Relaxed structures: Im-3m Li(100) on Pnma HfSi(210)

9 cells of Li(100) on 2 of HfSi(210), with [010] along [1-20]; the film is strained by +0.1% and −2.4% in the plane and +2.1% along its normal. The learned potential PET-MAD placed the film on the substrate, for up to three pairs of terminations. DFT then relaxed up to 6 Å on each side of the interface, with the rest of the substrate held and the rest of the film rigid, and the same atoms of each slab alone.

The interface (Hf40Li63Si40), relaxed in r2SCAN+rVV10:
143
Lattice="0 10.1757 0 -10.4362 0 0 0 0 38.4" pbc="T T F"
Si -9.69 1.975 7.565
Si -4.472 1.975 7.565
Si -8.575 7.062 7.566
Si -3.357 7.062 7.566
Hf -8.46 4.423 7.983
Hf -3.241 4.423 7.983
Hf -9.805 9.511 7.98
Hf -4.587 9.511 7.98
Si -5.897 3.779 8.309
Si -0.679 3.779 8.309
Si -7.149 8.866 8.307
Si -1.931 8.866 8.307
Hf -7.164 1.397 8.445
Hf -1.946 1.397 8.445
Hf -5.886 6.487 8.446
Hf -0.667 6.487 8.446
Si -9.764 4.719 10.243
Si -4.546 4.719 10.243
Si -8.503 9.806 10.242
Si -3.285 9.806 10.242
Hf -9.794 2.029 10.368
Hf -4.576 2.029 10.368
Hf -8.47 7.115 10.369
Hf -3.252 7.115 10.369
Hf -7.197 4.082 10.886
Hf -1.978 4.082 10.886
Hf -5.852 9.172 10.883
Hf -0.634 9.172 10.883
Si -7.104 1.397 11.084
Si -1.886 1.397 11.084
Si -5.942 6.486 11.085
Si -0.724 6.486 11.085
Si -8.554 2.333 12.757
Si -3.335 2.333 12.757
Si -9.71 7.421 12.757
Si -4.492 7.421 12.757
Hf -9.782 4.73 12.917
Hf -4.564 4.73 12.917
Hf -8.481 9.818 12.917
Hf -3.263 9.818 12.917
Hf -5.872 1.721 13.428
Hf -0.654 1.721 13.428
Hf -7.173 6.809 13.428
Hf -1.955 6.809 13.428
Si -7.101 4.119 13.589
Si -1.883 4.119 13.589
Si -5.944 9.207 13.589
Si -0.726 9.207 13.589
Si -9.706 0.004 15.28
Si -4.486 0.007 15.278
Si -8.556 5.089 15.276
Si -3.335 5.093 15.27
Hf -9.796 7.487 15.447
Hf -4.576 7.49 15.446
Hf -8.467 2.401 15.457
Hf -3.243 2.402 15.454
Hf -5.874 4.473 15.977
Hf -0.656 4.474 15.975
Hf -7.165 9.561 15.972
Hf -1.947 9.562 15.989
Si -5.92 1.781 16.12
Si -0.701 1.782 16.134
Si -7.125 6.868 16.11
Si -1.905 6.869 16.11
Hf -9.75 0.064 17.928
Hf -4.542 0.066 17.929
Si -9.733 2.761 17.894
Si -4.515 2.764 17.877
Hf -8.493 5.149 17.929
Hf -3.284 5.165 17.914
Si -8.514 7.844 17.876
Si -3.293 7.858 17.872
Hf -7.175 2.118 18.42
Hf -1.974 2.13 18.44
Hf -5.835 7.205 18.375
Hf -0.626 7.211 18.387
Si -5.963 4.543 18.771
Si -0.757 4.552 18.762
Si -7.054 9.604 18.769
Si -1.847 9.609 18.82
Li -9.905 2.841 20.308
Li -4.358 3.062 20.288
Li -8.267 7.617 20.317
Li -3.299 7.688 20.297
Li -0.45 0.371 20.745
Li -3.267 0.311 20.78
Li -8.137 0.452 20.78
Li -7.422 4.039 20.798
Li -2.195 5.011 20.885
Li -10.056 5.523 20.887
Li -5.772 9.071 20.958
Li -5.249 5.661 21.105
Li -0.865 8.15 21.313
Li -5.795 1.723 21.946
Li -1.891 2.412 22.046
Li -8.864 2.189 22.746
Li -8.78 8.831 22.774
Li -8.26 5.918 22.871
Li -3.239 7.111 23.297
Li -6.115 7.509 23.304
Li -3.796 3.922 23.537
Li -3.645 0.116 23.609
Li -0.224 4.062 23.716
Li -0.416 0.321 23.766
Li -0.332 7.053 23.822
Li -6.802 3.771 23.86
Li -6.957 0.316 24.024
Li -8.811 2.063 25.644
Li -5.332 2.063 25.644
Li -1.853 2.063 25.644
Li -8.811 5.455 25.644
Li -5.332 5.455 25.644
Li -1.853 5.455 25.644
Li -8.811 8.847 25.644
Li -5.332 8.847 25.644
Li -1.853 8.847 25.644
Li -7.072 0.372 27.363
Li -3.593 0.372 27.363
Li -0.115 0.372 27.363
Li -7.072 3.764 27.363
Li -3.593 3.764 27.363
Li -0.115 3.764 27.363
Li -7.072 7.156 27.363
Li -3.593 7.156 27.363
Li -0.115 7.156 27.363
Li -8.81 2.075 29.085
Li -5.331 2.075 29.085
Li -1.852 2.075 29.085
Li -8.81 5.467 29.085
Li -5.331 5.467 29.085
Li -1.852 5.467 29.085
Li -8.81 8.858 29.085
Li -5.331 8.858 29.085
Li -1.852 8.858 29.085
Li -7.071 0.381 30.969
Li -3.592 0.381 30.969
Li -0.113 0.381 30.969
Li -7.071 3.773 30.969
Li -3.592 3.773 30.969
Li -0.113 3.773 30.969
Li -7.071 7.165 30.969
Li -3.592 7.165 30.969
Li -0.113 7.165 30.969

The strained slab of Im-3m Li(100) alone (Li63), relaxed in r2SCAN+rVV10:
63
Lattice="0 10.1757 0 -10.4362 0 0 0 0 24" pbc="T T F"
Li -7.045 0.339 6.675
Li -3.566 0.339 6.675
Li -0.087 0.339 6.675
Li -7.045 3.731 6.675
Li -3.566 3.731 6.675
Li -0.087 3.731 6.675
Li -7.045 7.123 6.675
Li -3.566 7.123 6.675
Li -0.087 7.123 6.675
Li -8.784 2.032 8.559
Li -5.305 2.032 8.559
Li -1.827 2.032 8.559
Li -8.784 5.424 8.559
Li -5.305 5.424 8.559
Li -1.827 5.424 8.559
Li -8.784 8.816 8.559
Li -5.305 8.816 8.559
Li -1.827 8.816 8.559
Li -7.045 0.33 10.282
Li -3.566 0.33 10.282
Li -0.088 0.33 10.282
Li -7.045 3.722 10.282
Li -3.566 3.722 10.282
Li -0.088 3.722 10.282
Li -7.045 7.114 10.282
Li -3.566 7.114 10.282
Li -0.088 7.114 10.282
Li -8.784 2.022 12
Li -5.306 2.022 12
Li -1.827 2.022 12
Li -8.784 5.413 12
Li -5.306 5.413 12
Li -1.827 5.413 12
Li -8.784 8.805 12
Li -5.306 8.805 12
Li -1.827 8.805 12
Li -7.046 0.33 13.719
Li -3.567 0.33 13.719
Li -0.088 0.33 13.719
Li -7.046 3.722 13.719
Li -3.567 3.722 13.719
Li -0.088 3.722 13.719
Li -7.046 7.114 13.719
Li -3.567 7.114 13.719
Li -0.088 7.114 13.719
Li -8.784 2.033 15.441
Li -5.305 2.033 15.441
Li -1.826 2.033 15.441
Li -8.784 5.425 15.441
Li -5.305 5.425 15.441
Li -1.826 5.425 15.441
Li -8.784 8.817 15.441
Li -5.305 8.817 15.441
Li -1.826 8.817 15.441
Li -7.045 0.339 17.325
Li -3.566 0.339 17.325
Li -0.087 0.339 17.325
Li -7.045 3.731 17.325
Li -3.566 3.731 17.325
Li -0.087 3.731 17.325
Li -7.045 7.123 17.325
Li -3.566 7.123 17.325
Li -0.087 7.123 17.325
